Relaxed point defects in Sr7Nb6O21 (R-3)

Each is one defect in a periodic cell, named by the atoms that it adds and removes. Nearby atoms may have rearranged, and its site needn't be the most stable one. Unless it was free, the lattice is the bulk crystal's, which may come from another functional.

One interstitial O atom (Nb18O64Sr21), relaxed in r2SCAN with the lattice free:
103
Lattice="-8.4963 -4.909 -0.0295 0.0187 -9.8504 -0.0235 0.04 -3.2448 16.1402" pbc="T T T"
Sr 0.018 -9.845 -0.02
O -4.24 -7.374 -0.023
Sr -2.718 -5.043 0.028
O 0.008 -4.92 -0.008
O -1.309 -7.311 0.092
O -5.856 -5.065 0.109
O -1.551 -2.523 0.082
O -4.211 -11.386 0.606
Nb -5.443 -12.989 0.964
Nb -2.817 -8.236 1.131
Nb -0.007 -3.268 1.158
O -6.994 -13.988 2.216
O -4.164 -9.125 2.243
O -6.951 -8.898 2.221
O -4.064 -3.966 2.181
O -0.052 -1.593 2.235
O -1.323 -8.945 2.29
O -2.918 -6.534 2.252
O -1.282 -4.255 2.314
Sr -8.443 -11.49 2.373
O -5.886 -11.531 2.412
Sr -5.652 -6.487 2.37
Sr -2.719 -11.436 2.491
Nb -8.389 -14.686 3.455
Nb -5.666 -9.836 3.484
Nb -2.807 -4.91 3.522
O -8.225 -13.06 4.487
O -4.283 -10.811 4.523
O -1.435 -10.484 4.537
O -7.204 -10.38 4.539
O -5.399 -8.152 4.48
O -1.51 -5.951 4.538
O -7.13 -5.911 4.483
O -4.375 -5.514 4.457
O -2.583 -3.261 4.519
Sr -5.617 -13.064 4.783
Sr -2.799 -8.212 4.838
Sr -8.472 -8.144 4.849
Nb -5.635 -6.537 5.945
Nb -2.787 -11.447 5.975
Nb 0.018 -6.528 5.994
O -5.976 -4.897 6.75
O -4.033 -12.579 6.759
O -6.879 -11.964 6.752
O -3.125 -9.827 6.808
O -6.875 -7.65 6.763
O -1.203 -7.677 6.792
O -4.035 -7.037 6.751
O -0.339 -4.905 6.817
O -1.235 -2.152 6.826
Sr -8.46 -14.739 7.314
Sr -5.639 -9.819 7.343
Sr -2.814 -4.88 7.394
Sr -5.626 -13.113 8.7
Sr -2.801 -8.174 8.75
Sr 0.02 -3.254 8.779
O -7.205 -15.842 9.268
O -8.101 -13.088 9.277
O -2.464 -13.097 9.344
O -4.405 -10.957 9.343
O -7.237 -10.317 9.302
O -1.565 -10.343 9.331
O -5.315 -8.166 9.285
O -1.561 -6.029 9.342
O -4.407 -5.415 9.335
Nb -8.458 -11.465 10.1
Nb -2.805 -11.456 10.149
Nb -5.653 -6.546 10.119
Sr 0.032 -9.85 11.245
Sr -5.641 -9.781 11.256
Sr -2.823 -4.929 11.311
O -5.857 -14.733 11.575
O -4.065 -12.48 11.637
O -1.31 -12.082 11.611
O -6.93 -12.042 11.556
O -3.041 -9.841 11.614
O -1.236 -7.613 11.555
O -7.005 -7.51 11.557
O -4.157 -7.183 11.571
O -0.215 -4.934 11.607
Nb -5.633 -13.084 12.572
Nb -2.774 -8.157 12.61
Nb -0.051 -3.307 12.639
Sr -5.721 -6.558 13.603
Sr -2.788 -11.506 13.724
O -2.554 -6.463 13.682
Sr 0.003 -6.503 13.721
O -7.158 -13.739 13.78
O -5.522 -11.459 13.841
O -7.117 -9.049 13.803
O -8.388 -16.401 13.858
O -4.376 -14.027 13.913
O -1.489 -9.095 13.873
O -4.276 -8.868 13.851
O -1.446 -4.005 13.878
Nb -8.433 -14.726 14.936
Nb -5.623 -9.757 14.963
Nb -2.997 -5.004 15.13
O -4.229 -6.608 15.488
O -6.889 -15.471 16.012
O -2.584 -12.929 15.985
O -7.131 -10.683 16.002
Sr -5.722 -12.95 16.065
